Relaxed point defects in AgZn6AlTe2S6 (Pmn21)

Each is one defect in a periodic cell, named by the atoms that it adds and removes. Nearby atoms may have rearranged, and its site needn't be the most stable one. Unless it was free, the lattice is the bulk crystal's, which may come from another functional.

Ag in place of one S atom (Ag5Al4S23Te8Zn24, charge +3), loosely relaxed in r2SCAN:
64
Lattice="-7.9781 0 6.4513 -7.9781 0 -6.4513 0 -13.7703 0" pbc="T T T"
Te -7.925 -8.075 -5.837
S -8.062 -1.458 -5.77
Zn -9.869 -4.569 -3.553
Zn -10.124 -11.342 -3.515
Zn -5.869 -11.33 -3.523
Al -8.027 -1.355 -3.499
Zn -7.981 -8.109 -3.23
Ag -3.948 -0.894 -3.185
Te -7.985 -12.644 -2.763
Zn -6.283 -4.592 -2.829
S -10.018 -9.16 -2.673
Te -4.002 -5.783 -2.706
S -9.848 -2.412 -2.713
S -5.962 -9.164 -2.645
S -8.117 -5.815 -2.596
Te -12.019 -5.704 -2.615
S -6.192 -2.337 -2.592
S -11.961 -12.384 -2.507
S -3.989 -12.286 -2.538
Zn -14.231 -1.754 -0.589
Zn -10.098 -9.334 -0.352
Zn -13.788 -9.23 -0.384
Zn -9.801 -2.448 -0.413
Al -11.962 -12.309 -0.252
Al -3.981 -12.343 -0.267
Zn -5.785 -9.223 -0.307
Zn -2.147 -9.22 -0.288
Zn -1.931 -2.439 -0.337
Zn -11.38 -6.137 -0.204
Zn -7.927 -5.694 -0.23
Zn -6.154 -2.365 -0.193
Ag -7.921 -12.642 -0.024
Zn -4.083 -5.746 0.019
Te -11.972 -1.164 0.437
Te -4.004 -1.095 0.444
S -13.813 -11.374 0.578
S -10.101 -11.44 0.613
S -5.803 -11.366 0.595
S -2.139 -11.377 0.59
S -11.926 -8.166 0.585
Te -7.977 -8.137 0.557
S -3.977 -8.012 0.554
S -9.875 -4.609 0.565
S -6.037 -4.59 0.603
S -2.089 -4.6 0.559
S -8.056 -1.362 0.628
Ag -12.156 -3.434 2.156
Zn -5.813 -11.339 2.935
Zn -11.971 -8.306 2.912
Zn -3.994 -8.171 2.891
Zn -9.705 -4.568 2.915
Al -8.023 -1.324 2.878
Zn -10.09 -11.306 2.957
Zn -6.197 -4.559 2.967
Zn -7.97 -8.115 3.134
Ag -3.964 -1.033 3.181
Te -7.966 -12.634 3.694
S -6.171 -2.344 3.686
S -5.948 -9.154 3.764
S -9.983 -9.135 3.821
S -7.996 -5.808 3.785
S -9.805 -2.401 3.774
Zn -8.562 -5.917 5.974
Ag -7.984 -12.714 6.441

Ag in place of one S atom (Ag5Al4S23Te8Zn24, charge -1), relaxed in r2SCAN:
64
Lattice="-7.9781 0 6.4513 -7.9781 0 -6.4513 0 -13.7703 0" pbc="T T T"
Te -7.883 -7.805 -5.891
S -8.132 -1.222 -5.756
Zn -5.958 -4.691 -3.675
Zn -10.071 -11.31 -3.48
Zn -5.799 -11.318 -3.482
Al -7.968 -1.418 -3.499
Zn -9.829 -4.57 -3.401
Zn -7.919 -7.967 -3.278
Ag -11.968 -1.073 -3.212
Te -7.932 -12.655 -2.752
S -6.145 -2.474 -2.7
S -9.926 -9.128 -2.638
S -5.915 -9.14 -2.616
S -7.899 -5.699 -2.648
S -9.812 -2.363 -2.62
S -11.92 -12.35 -2.508
S -3.952 -12.386 -2.527
Te -3.868 -5.756 -2.522
Te -12.006 -5.651 -2.398
Zn -14.84 -2.765 -0.494
Zn -6.197 -2.442 -0.35
Al -3.955 -12.323 -0.254
Zn -10.029 -9.352 -0.304
Zn -5.734 -9.151 -0.264
Zn -7.838 -5.608 -0.311
Zn -9.963 -2.374 -0.261
Al -11.973 -12.473 -0.224
Zn -13.758 -9.135 -0.24
Zn -2.053 -9.084 -0.225
Zn -1.979 -2.363 -0.222
Ag -7.888 -12.664 -0.009
Ag -15.93 -12.523 -0.005
Zn -3.962 -5.742 0.052
Ag -13.726 -4.817 0.291
Te -12.226 -1.246 0.365
Zn -11.597 -5.905 0.479
Te -4.107 -1.054 0.472
S -10.1 -11.5 0.612
S -13.749 -11.331 0.616
S -5.774 -11.321 0.613
S -2.141 -11.287 0.613
Te -7.927 -8.083 0.591
S -9.718 -4.571 0.599
S -5.94 -4.589 0.585
S -8.046 -1.378 0.632
S -11.798 -8.208 0.673
S -3.932 -7.994 0.694
S -2.105 -4.521 0.701
Zn -6.148 -4.556 2.918
Zn -9.76 -4.539 2.927
Al -8.026 -1.379 2.892
Zn -10.078 -11.344 2.964
Zn -5.787 -11.303 2.98
Zn -11.888 -8.201 3.014
Zn -3.958 -8.078 3.063
Ag -11.991 -1.089 3.095
Zn -7.95 -8.039 3.21
Te -7.933 -12.648 3.694
S -7.979 -5.762 3.742
S -6.196 -2.348 3.71
S -9.836 -2.368 3.83
S -9.923 -9.186 3.865
S -5.925 -9.135 3.854
Zn -8.108 -5.097 6.03

Ag in place of one S atom (Ag5Al4S23Te8Zn24, charge -3), loosely relaxed in r2SCAN:
64
Lattice="-7.9781 0 6.4513 -7.9781 0 -6.4513 0 -13.7703 0" pbc="T T T"
Ag -7.956 -12.635 -6.424
Te -7.895 -7.769 -5.899
Zn -7.648 -4.87 -5.707
S -7.917 -1.277 -5.707
Zn -10.086 -11.338 -3.499
Zn -5.806 -11.33 -3.508
Zn -6.544 -4.625 -3.523
Al -7.942 -1.45 -3.496
Zn -9.862 -4.625 -3.434
Zn -7.973 -8.039 -3.315
Ag -11.872 -1.087 -3.215
Te -7.943 -12.65 -2.752
S -9.985 -9.172 -2.662
S -5.924 -9.155 -2.669
Te -4.089 -5.672 -2.667
Te -12.034 -5.753 -2.588
S -9.769 -2.43 -2.603
S -11.935 -12.363 -2.507
S -3.964 -12.415 -2.543
S -6.151 -2.398 -2.52
S -8.167 -5.911 -2.386
Al -3.915 -12.384 -0.262
Zn -10.136 -9.21 -0.315
Zn -5.745 -9.216 -0.335
Zn -2.037 -9.072 -0.258
Al -11.938 -12.39 -0.211
Zn -13.784 -9.097 -0.241
Zn -1.612 -2.535 -0.232
Zn -9.832 -2.428 -0.243
Zn -6.094 -2.366 -0.199
Zn -7.923 -5.668 -0.123
Zn -3.966 -5.749 -0.09
Ag -7.944 -12.58 -0.013
Zn -12.004 -5.574 0.104
Te -12.035 -1.139 0.349
S -5.956 -4.613 0.495
Te -3.866 -1.107 0.452
S -10.107 -11.358 0.631
S -5.741 -11.374 0.603
S -13.761 -11.307 0.588
S -2.123 -11.287 0.59
Te -7.927 -8.188 0.6
S -11.891 -8.008 0.585
S -3.961 -8.031 0.586
S -9.795 -4.595 0.596
S -7.99 -1.296 0.633
S -2.141 -4.59 0.714
Ag -13.323 -3.668 0.872
Zn -6.188 -4.701 2.777
Zn -11.917 -8.113 2.927
Zn -3.983 -8.146 2.947
Zn -9.808 -4.631 2.916
Al -7.987 -1.409 2.878
Zn -10.091 -11.327 2.99
Zn -5.812 -11.332 2.978
Ag -11.969 -1.221 3.1
Zn -7.95 -8.03 3.189
S -6.106 -2.412 3.503
Te -7.95 -12.669 3.704
S -7.995 -5.8 3.691
S -5.937 -9.174 3.839
S -9.968 -9.15 3.831
S -9.771 -2.414 3.823
Zn -6.98 -3.526 5.356

Ag in place of one S atom (Ag5Al4S23Te8Zn24, charge +2, atomic moments summing to 0.5 μB), loosely relaxed in r2SCAN:
64
Lattice="-7.9781 0 6.4513 -7.9781 0 -6.4513 0 -13.7703 0" pbc="T T T"
Ag -7.98 -12.697 -6.445
Te -7.935 -8.065 -5.85
S -7.967 -1.444 -5.76
Zn -10.127 -11.335 -3.525
Zn -5.823 -11.335 -3.507
Zn -9.857 -4.56 -3.494
Al -7.988 -1.359 -3.484
Zn -7.982 -8.098 -3.238
Ag -11.969 -1.066 -3.214
Zn -6.254 -4.572 -3.12
Te -7.98 -12.627 -2.766
S -10.012 -9.157 -2.658
Te -3.985 -5.72 -2.684
S -9.811 -2.393 -2.665
S -3.986 -12.404 -2.557
S -5.954 -9.159 -2.642
S -8.064 -5.797 -2.613
Te -12.022 -5.695 -2.605
S -6.163 -2.35 -2.573
S -11.964 -12.369 -2.53
Zn -13.763 -9.207 -0.357
Zn -14.088 -2.197 -0.376
Al -3.977 -12.363 -0.284
Al -11.964 -12.268 -0.278
Zn -10.132 -9.225 -0.323
Zn -5.787 -9.212 -0.303
Zn -2.16 -9.208 -0.301
Zn -7.926 -5.673 -0.254
Zn -9.733 -2.422 -0.348
Zn -1.865 -2.416 -0.302
Zn -6.098 -2.378 -0.189
Zn -11.675 -5.892 -0.081
Ag -7.954 -12.645 -0.019
Zn -4.073 -5.735 0.002
Te -11.876 -1.08 0.438
Te -3.958 -1.096 0.497
S -13.808 -11.352 0.586
S -10.112 -11.368 0.601
S -5.801 -11.367 0.573
S -2.147 -11.365 0.576
S -11.952 -8.061 0.604
Te -7.97 -8.106 0.572
S -3.978 -8.003 0.579
S -9.861 -4.583 0.582
S -6.03 -4.593 0.605
S -2.075 -4.584 0.6
S -7.97 -1.354 0.695
Ag -12.665 -3.777 1.355
Zn -5.82 -11.339 2.919
Zn -11.969 -8.232 2.941
Zn -3.992 -8.164 2.927
Zn -9.761 -4.536 2.922
Zn -10.117 -11.339 2.96
Zn -6.19 -4.557 2.958
Al -7.988 -1.348 2.963
Zn -7.981 -8.101 3.163
Ag -11.977 -1.138 3.184
Te -7.962 -12.627 3.71
S -9.998 -9.155 3.813
S -5.951 -9.156 3.778
S -8.009 -5.791 3.791
S -9.801 -2.395 3.809
S -6.153 -2.388 3.795
Zn -8.507 -5.854 6.002

Ag in place of one S atom (Ag5Al4S23Te8Zn24, charge -2, atomic moments summing to 0.5 μB), loosely relaxed in r2SCAN:
64
Lattice="-7.9781 0 6.4513 -7.9781 0 -6.4513 0 -13.7703 0" pbc="T T T"
Te -7.872 -7.789 -5.89
S -8.072 -1.227 -5.738
Zn -10.076 -11.334 -3.495
Zn -5.798 -11.322 -3.497
Zn -9.799 -4.614 -3.465
Zn -6.225 -4.591 -3.469
Al -7.949 -1.431 -3.482
Zn -7.924 -7.994 -3.285
Ag -11.914 -1.077 -3.198
Te -7.935 -12.651 -2.757
S -5.901 -9.144 -2.653
S -9.923 -9.169 -2.65
Te -11.958 -5.705 -2.55
Te -3.963 -5.711 -2.56
S -9.786 -2.408 -2.623
S -11.923 -12.357 -2.503
S -3.951 -12.387 -2.531
S -8.016 -5.792 -2.495
S -6.138 -2.372 -2.546
Zn -14.808 -2.812 -0.555
Al -3.94 -12.331 -0.257
Zn -10.035 -9.349 -0.308
Zn -5.714 -9.165 -0.31
Zn -9.931 -2.415 -0.255
Al -11.964 -12.48 -0.215
Zn -13.735 -9.107 -0.241
Zn -2.02 -9.077 -0.242
Zn -7.876 -5.637 -0.194
Zn -6.174 -2.416 -0.224
Zn -1.906 -2.372 -0.224
Ag -7.879 -12.647 -0.021
Ag -15.92 -12.541 0.007
Zn -3.966 -5.74 0.004
Zn -11.71 -5.807 0.199
Te -12.194 -1.254 0.36
Te -4.035 -1.049 0.496
S -10.093 -11.5 0.617
S -13.739 -11.321 0.604
S -5.76 -11.328 0.607
S -2.13 -11.286 0.599
S -11.78 -8.162 0.623
Te -7.906 -8.136 0.603
S -3.924 -8.014 0.639
Ag -13.837 -4.764 0.583
S -9.753 -4.583 0.607
S -5.947 -4.601 0.607
S -2.109 -4.525 0.664
S -8.054 -1.348 0.654
Zn -9.817 -4.555 2.922
Zn -6.14 -4.586 2.943
Al -8.017 -1.381 2.903
Zn -10.077 -11.336 2.966
Zn -5.785 -11.3 2.979
Zn -11.88 -8.143 2.963
Zn -3.929 -8.112 2.996
Ag -11.99 -1.108 3.094
Zn -7.938 -8.043 3.208
Te -7.928 -12.641 3.702
S -8.003 -5.767 3.717
S -6.161 -2.341 3.661
S -9.932 -9.173 3.845
S -5.909 -9.136 3.845
S -9.828 -2.366 3.832
Zn -8.079 -5.018 5.994

Ag in place of one Te atom (Ag5Al4S24Te7Zn24, charge +1), relaxed in r2SCAN:
64
Lattice="-7.9781 0 6.4513 -7.9781 0 -6.4513 0 -13.7703 0" pbc="T T T"
Ag -7.981 -12.675 -6.381
Te -7.979 -8.075 -5.881
S -7.979 -1.366 -5.731
Zn -10.258 -11.266 -3.561
Zn -5.698 -11.262 -3.56
Zn -9.799 -4.554 -3.534
Zn -6.159 -4.555 -3.533
Al -7.98 -1.323 -3.461
Zn -7.979 -8.008 -3.283
Ag -7.981 -12.598 -2.701
S -9.971 -9.176 -2.653
S -5.985 -9.174 -2.652
Te -11.965 -5.697 -2.635
S -7.979 -5.74 -2.638
Te -3.991 -5.696 -2.635
S -9.799 -2.37 -2.637
S -6.161 -2.371 -2.63
S -11.967 -12.405 -2.545
S -3.989 -12.405 -2.548
Al -11.965 -12.409 -0.267
Al -3.991 -12.41 -0.267
Zn -13.79 -9.196 -0.313
Zn -10.146 -9.185 -0.306
Zn -5.809 -9.184 -0.305
Zn -2.166 -9.193 -0.316
Zn -7.978 -5.605 -0.285
Zn -14.121 -2.436 -0.271
Zn -9.835 -2.449 -0.288
Zn -6.114 -2.445 -0.282
Zn -1.835 -2.436 -0.277
Zn -11.969 -5.738 -0.019
Zn -3.987 -5.736 -0.018
Ag -7.981 -12.67 0.13
S -10.128 -11.379 0.545
S -5.831 -11.379 0.543
Te -11.97 -1.137 0.469
Te -3.981 -1.13 0.466
S -13.798 -11.384 0.594
S -2.16 -11.379 0.591
Te -7.979 -8.072 0.59
S -11.971 -8.034 0.59
S -3.983 -8.032 0.59
S -13.989 -4.613 0.578
S -9.946 -4.619 0.574
S -6.009 -4.617 0.574
S -1.964 -4.614 0.576
S -7.977 -1.381 0.658
Zn -10.093 -11.334 2.93
Zn -5.859 -11.335 2.927
Zn -11.966 -8.15 2.94
Zn -3.989 -8.151 2.941
Zn -9.797 -4.569 2.916
Zn -6.16 -4.568 2.917
Al -7.978 -1.403 2.946
Zn -7.976 -8.026 3.208
Ag -11.964 -1.136 3.219
Ag -4.004 -1.134 3.216
Te -7.975 -12.659 3.724
S -10.005 -9.163 3.792
S -5.948 -9.166 3.793
S -7.978 -5.747 3.816
S -9.798 -2.402 3.813
S -6.16 -2.403 3.818
Zn -7.977 -5.602 6.165

Ag in place of one Te atom (Ag5Al4S24Te7Zn24, charge +3), relaxed in r2SCAN:
64
Lattice="-7.9781 0 6.4513 -7.9781 0 -6.4513 0 -13.7703 0" pbc="T T T"
S -7.978 -1.453 -5.743
Ag -7.978 -10.849 -4.801
Zn -9.811 -4.55 -3.541
Zn -6.147 -4.549 -3.54
Al -7.978 -1.422 -3.485
Zn -10.198 -11.346 -3.372
Zn -5.746 -11.343 -3.39
Ag -11.975 -1.128 -3.212
Ag -3.986 -1.131 -3.214
S -10.002 -9.112 -2.673
S -5.953 -9.112 -2.676
Zn -7.978 -7.973 -2.708
Te -11.975 -5.655 -2.672
S -7.979 -5.709 -2.655
Te -3.982 -5.657 -2.673
S -9.813 -2.399 -2.651
Te -7.97 -12.671 -2.643
S -6.143 -2.399 -2.647
S -12.018 -12.398 -2.534
S -3.934 -12.399 -2.538
Zn -13.347 -9.336 -0.519
Zn -2.606 -9.338 -0.517
Al -11.934 -12.446 -0.272
Al -4.02 -12.447 -0.274
Zn -10.134 -9.158 -0.28
Zn -5.818 -9.155 -0.282
Zn -7.977 -5.522 -0.285
Zn -14.077 -2.43 -0.276
Zn -9.802 -2.432 -0.31
Zn -6.149 -2.431 -0.306
Zn -1.878 -2.431 -0.281
Zn -11.949 -5.665 -0.089
Zn -4.006 -5.667 -0.089
Ag -7.981 -12.654 0.168
S -5.797 -11.329 0.547
Te -11.949 -1.137 0.491
Te -4.002 -1.137 0.494
S -13.724 -11.291 0.575
S -10.158 -11.33 0.553
S -2.238 -11.289 0.587
Te -7.978 -8.014 0.588
S -11.971 -7.941 0.58
S -3.98 -7.941 0.581
S -13.995 -4.644 0.573
S -9.951 -4.596 0.562
S -6.002 -4.595 0.564
S -1.96 -4.643 0.571
S -7.976 -1.383 0.674
Zn -10.122 -11.311 2.902
Zn -5.826 -11.309 2.897
Zn -11.968 -8.079 2.918
Zn -3.987 -8.077 2.92
Zn -9.806 -4.526 2.89
Zn -6.15 -4.524 2.892
Al -7.977 -1.392 2.946
Zn -7.977 -7.974 3.222
Te -7.974 -12.602 3.612
S -9.998 -9.118 3.769
S -5.955 -9.117 3.767
S -7.977 -5.721 3.8
S -9.796 -2.388 3.823
S -6.159 -2.386 3.829
Zn -7.977 -5.159 5.994
Ag -8.001 -12.928 6.246

Ag in place of one Te atom (Ag5Al4S24Te7Zn24, charge -1), loosely relaxed in r2SCAN:
64
Lattice="-7.9781 0 6.4513 -7.9781 0 -6.4513 0 -13.7703 0" pbc="T T T"
Ag -7.978 -12.79 -6.428
Te -7.978 -8.091 -5.881
S -7.978 -1.439 -5.612
Zn -9.309 -10.963 -3.764
Zn -6.677 -10.945 -3.773
Zn -9.824 -4.6 -3.534
Zn -6.131 -4.603 -3.532
Zn -7.979 -7.917 -3.237
Al -7.975 -1.38 -3.232
Ag -11.935 -0.978 -3.172
Ag -4.026 -0.984 -3.175
Ag -7.979 -12.78 -2.646
S -11.76 -12.264 -2.58
S -4.187 -12.271 -2.586
S -10.006 -9.016 -2.65
S -5.951 -9.016 -2.649
Te -11.989 -5.725 -2.633
S -7.978 -5.692 -2.612
Te -3.966 -5.728 -2.635
S -9.866 -2.494 -2.608
S -6.088 -2.497 -2.605
Al -11.947 -12.382 -0.353
Al -4.007 -12.384 -0.359
Zn -13.788 -9.226 -0.369
Zn -2.17 -9.225 -0.366
Zn -10.141 -9.218 -0.318
Zn -5.815 -9.219 -0.318
Zn -7.978 -5.6 -0.262
Zn -9.861 -2.489 -0.277
Zn -6.093 -2.488 -0.275
Zn -14.139 -2.43 -0.223
Zn -1.818 -2.429 -0.224
Zn -11.966 -5.767 -0.021
Zn -3.991 -5.766 -0.022
Ag -7.981 -12.762 0.144
S -13.802 -11.383 0.49
S -2.157 -11.381 0.488
Te -11.969 -1.117 0.495
Te -3.986 -1.117 0.498
S -10.114 -11.395 0.557
S -5.841 -11.397 0.551
S -11.975 -8.053 0.572
Te -7.979 -8.075 0.577
S -3.981 -8.051 0.574
S -9.958 -4.656 0.615
S -5.997 -4.655 0.617
S -13.982 -4.646 0.582
S -1.974 -4.646 0.58
S -7.977 -1.491 0.709
Zn -5.729 -11.408 2.945
Zn -11.923 -8.177 2.918
Zn -4.034 -8.175 2.919
Zn -10.218 -11.408 2.953
Zn -9.798 -4.554 2.96
Zn -6.157 -4.553 2.964
Al -7.977 -1.416 2.988
Zn -7.979 -8.032 3.183
Te -7.971 -12.658 3.668
S -9.976 -9.184 3.757
S -5.981 -9.185 3.754
S -7.978 -5.753 3.831
S -9.816 -2.391 3.847
S -6.138 -2.389 3.85
Zn -7.978 -5.621 6.179

Ag in place of one Te atom (Ag5Al4S24Te7Zn24, charge -3), loosely relaxed in r2SCAN:
64
Lattice="-7.9781 0 6.4513 -7.9781 0 -6.4513 0 -13.7703 0" pbc="T T T"
Ag -8.054 -12.618 -5.936
Te -8.019 -8.077 -5.872
S -7.971 -1.436 -5.617
Zn -10.032 -11.329 -3.675
Zn -6.165 -4.654 -3.535
Zn -9.807 -4.644 -3.529
Zn -7.999 -8.114 -3.234
Al -8.063 -1.287 -3.157
Ag -4.147 -1.06 -3.186
Ag -11.898 -1.018 -3.186
Ag -8.163 -12.656 -3.057
Zn -6.089 -11.387 -3.011
S -3.876 -12.309 -2.677
S -10.068 -9.093 -2.663
S -5.896 -9.013 -2.614
S -7.992 -5.814 -2.633
Te -12.025 -5.705 -2.637
Te -3.946 -5.697 -2.634
S -9.891 -2.566 -2.582
S -6.178 -2.566 -2.614
S -11.974 -12.298 -2.533
Ag -6.761 -13.348 -1.027
Al -4.139 -12.31 -0.437
Zn -2.234 -9.157 -0.395
Al -11.965 -12.286 -0.262
Zn -13.822 -9.277 -0.276
Zn -10.183 -9.255 -0.338
Zn -5.832 -9.167 -0.297
Zn -7.986 -5.605 -0.283
Zn -9.856 -2.423 -0.264
Zn -6.117 -2.433 -0.281
Zn -14.149 -2.382 -0.225
Zn -1.806 -2.36 -0.226
Zn -11.969 -5.744 -0.025
Zn -3.997 -5.723 -0.017
S -2.341 -11.279 0.404
S -10.023 -11.41 0.475
Te -11.979 -1.081 0.487
Te -3.994 -1.059 0.482
S -5.896 -11.315 0.62
Te -8.025 -8.051 0.583
S -11.989 -8.019 0.569
S -4.012 -7.976 0.601
S -13.983 -4.626 0.573
S -9.955 -4.619 0.6
S -6.016 -4.622 0.6
S -1.98 -4.604 0.575
S -13.762 -11.355 0.678
S -7.988 -1.404 0.715
Zn -9.986 -11.359 2.821
Zn -11.918 -8.161 2.91
Zn -9.799 -4.491 2.941
Zn -6.18 -4.504 2.943
Zn -5.866 -11.359 2.959
Zn -4.043 -8.163 2.954
Al -7.977 -1.327 2.978
Zn -7.971 -7.99 3.193
S -9.953 -9.136 3.731
S -6.004 -9.144 3.816
S -7.99 -5.708 3.825
S -6.153 -2.36 3.835
S -9.813 -2.344 3.837
Te -7.954 -12.641 3.878
Zn -7.982 -5.608 6.184

Ag in place of one Te atom (Ag5Al4S24Te7Zn24, charge +2, atomic moments summing to 0.5 μB), relaxed in r2SCAN:
64
Lattice="-7.9781 0 6.4513 -7.9781 0 -6.4513 0 -13.7703 0" pbc="T T T"
Ag -7.982 -12.685 -6.439
S -7.976 -1.405 -5.766
Ag -7.98 -9.695 -5.449
Zn -9.8 -4.562 -3.533
Zn -6.157 -4.56 -3.534
Al -7.976 -1.413 -3.494
Zn -10.13 -11.379 -3.42
Zn -5.821 -11.378 -3.426
Ag -11.971 -1.116 -3.207
Ag -3.99 -1.117 -3.205
Zn -7.976 -8.064 -3.129
Te -7.974 -12.662 -2.727
S -9.999 -9.156 -2.679
S -5.954 -9.157 -2.678
S -7.977 -5.79 -2.704
Te -11.971 -5.676 -2.662
Te -3.984 -5.678 -2.667
S -9.804 -2.41 -2.646
S -6.151 -2.411 -2.64
S -11.999 -12.388 -2.519
S -3.955 -12.389 -2.52
Zn -13.579 -9.282 -0.354
Zn -2.386 -9.284 -0.359
Al -11.94 -12.424 -0.26
Al -4.014 -12.424 -0.26
Zn -10.133 -9.21 -0.301
Zn -5.82 -9.209 -0.3
Zn -7.978 -5.606 -0.322
Zn -14.084 -2.423 -0.271
Zn -9.8 -2.436 -0.299
Zn -6.15 -2.438 -0.291
Zn -1.866 -2.424 -0.275
Zn -11.942 -5.718 -0.074
Zn -4.013 -5.718 -0.076
Ag -7.979 -12.669 0.039
Te -11.946 -1.141 0.495
Te -4.001 -1.14 0.494
S -13.781 -11.372 0.639
S -10.15 -11.361 0.6
S -5.804 -11.36 0.598
S -2.175 -11.37 0.643
Te -7.976 -8.065 0.6
S -11.966 -7.998 0.605
S -3.99 -7.995 0.608
S -13.985 -4.649 0.574
S -9.938 -4.62 0.555
S -6.016 -4.623 0.558
S -1.968 -4.648 0.573
S -7.976 -1.386 0.694
Zn -9.801 -4.55 2.895
Zn -6.155 -4.55 2.898
Zn -10.091 -11.34 2.958
Zn -5.864 -11.339 2.958
Zn -11.959 -8.122 2.96
Zn -3.995 -8.117 2.962
Al -7.977 -1.407 2.964
Zn -7.977 -8.035 3.22
Te -7.977 -12.655 3.721
S -9.987 -9.142 3.84
S -5.966 -9.14 3.842
S -7.977 -5.756 3.813
S -9.804 -2.409 3.823
S -6.152 -2.409 3.828
Zn -7.977 -5.2 6.014

Ag in place of one Te atom (Ag5Al4S24Te7Zn24, charge -2, atomic moments summing to 0.5 μB), loosely relaxed in r2SCAN:
64
Lattice="-7.9781 0 6.4513 -7.9781 0 -6.4513 0 -13.7703 0" pbc="T T T"
Ag -8.059 -12.664 -6.152
Te -8.034 -8.08 -5.887
S -7.93 -1.396 -5.525
Zn -10.013 -11.201 -3.594
Zn -6.142 -4.671 -3.525
Zn -9.77 -4.583 -3.495
Zn -6.117 -11.301 -3.393
Zn -8.032 -8.058 -3.257
Ag -8.157 -12.66 -3.217
Ag -4.012 -1.091 -3.182
Ag -11.839 -1.013 -3.155
Al -7.861 -1.316 -3.074
S -11.985 -12.274 -2.587
S -4.046 -12.328 -2.643
S -10.095 -9.027 -2.639
S -5.961 -9.049 -2.636
S -7.973 -5.785 -2.62
Te -11.982 -5.673 -2.618
Te -3.935 -5.732 -2.617
S -6.038 -2.591 -2.566
S -9.775 -2.484 -2.55
Ag -7.077 -13.38 -0.969
Al -4.065 -12.324 -0.386
Zn -2.263 -9.16 -0.395
Al -11.967 -12.301 -0.322
Zn -13.838 -9.238 -0.343
Zn -10.218 -9.239 -0.31
Zn -5.868 -9.236 -0.313
Zn -7.978 -5.594 -0.268
Zn -6.048 -2.465 -0.227
Zn -14.115 -2.36 -0.168
Zn -9.825 -2.425 -0.228
Zn -1.77 -2.348 -0.158
Zn -11.966 -5.734 -0.006
Zn -3.99 -5.723 -0.001
S -2.305 -11.278 0.449
S -10.073 -11.408 0.486
S -5.949 -11.443 0.51
Te -11.94 -1.055 0.503
Te -3.958 -1.046 0.518
S -13.779 -11.348 0.583
Te -8.029 -8.061 0.57
S -12.026 -8.016 0.57
S -4.059 -8.001 0.581
S -13.984 -4.612 0.591
S -9.948 -4.617 0.628
S -6.006 -4.64 0.645
S -1.962 -4.591 0.609
S -7.94 -1.459 0.756
Zn -10.136 -11.373 2.831
Zn -5.924 -11.401 2.907
Zn -11.968 -8.174 2.912
Zn -4.072 -8.124 2.934
Zn -9.775 -4.521 2.971
Zn -6.156 -4.488 2.995
Al -7.957 -1.351 3.015
Zn -8.01 -8.011 3.175
S -10.005 -9.162 3.732
Te -8.037 -12.644 3.827
S -6.02 -9.162 3.755
S -7.964 -5.729 3.834
S -9.766 -2.373 3.898
S -6.124 -2.333 3.891
Zn -7.979 -5.598 6.189

Ag in place of one Zn atom (Ag5Al4S24Te8Zn23, charge -1), loosely relaxed in r2SCAN:
64
Lattice="-7.9781 0 6.4513 -7.9781 0 -6.4513 0 -13.7703 0" pbc="T T T"
Ag -7.98 -12.663 -6.444
Te -7.976 -8.091 -5.923
S -7.98 -1.392 -5.753
Zn -10.171 -11.34 -3.494
Zn -5.779 -11.339 -3.5
Zn -9.795 -4.546 -3.523
Zn -6.163 -4.546 -3.521
Al -7.978 -1.371 -3.475
Ag -7.981 -8.053 -3.165
Te -7.975 -12.619 -2.776
S -10.156 -9.231 -2.604
S -5.796 -9.229 -2.615
Te -11.967 -5.694 -2.636
Te -3.992 -5.695 -2.635
S -7.978 -5.584 -2.594
S -9.82 -2.362 -2.638
S -6.139 -2.363 -2.631
S -12 -12.435 -2.532
S -3.95 -12.432 -2.532
Al -11.974 -12.382 -0.264
Al -3.98 -12.38 -0.264
Zn -13.796 -9.18 -0.324
Zn -10.187 -9.218 -0.303
Zn -5.764 -9.217 -0.314
Zn -2.157 -9.181 -0.319
Zn -7.98 -5.596 -0.29
Zn -14.115 -2.45 -0.267
Zn -1.843 -2.451 -0.271
Zn -9.835 -2.44 -0.284
Zn -6.123 -2.44 -0.278
Ag -7.979 -12.681 -0.02
Zn -11.969 -5.737 -0.023
Zn -3.987 -5.738 -0.022
Te -7.974 -8.089 0.534
Te -11.974 -1.13 0.473
Te -3.98 -1.129 0.47
S -13.786 -11.364 0.584
S -10.144 -11.394 0.601
S -5.812 -11.39 0.595
S -2.169 -11.365 0.59
S -11.975 -8.01 0.6
S -3.979 -8.011 0.604
S -13.992 -4.621 0.577
S -9.954 -4.608 0.584
S -6.001 -4.61 0.583
S -1.963 -4.621 0.576
S -7.98 -1.402 0.692
Zn -5.833 -11.335 2.947
Zn -11.936 -8.175 2.945
Zn -9.802 -4.576 2.919
Zn -6.156 -4.578 2.918
Zn -10.113 -11.335 2.953
Zn -4.011 -8.173 2.952
Al -7.978 -1.401 2.965
Zn -7.978 -8.032 3.14
Ag -11.95 -1.122 3.216
Ag -4.02 -1.125 3.212
Te -7.973 -12.661 3.701
S -9.967 -9.159 3.781
S -5.985 -9.159 3.776
S -7.978 -5.746 3.794
S -9.797 -2.41 3.821
S -6.162 -2.414 3.825
Zn -7.978 -5.66 6.161
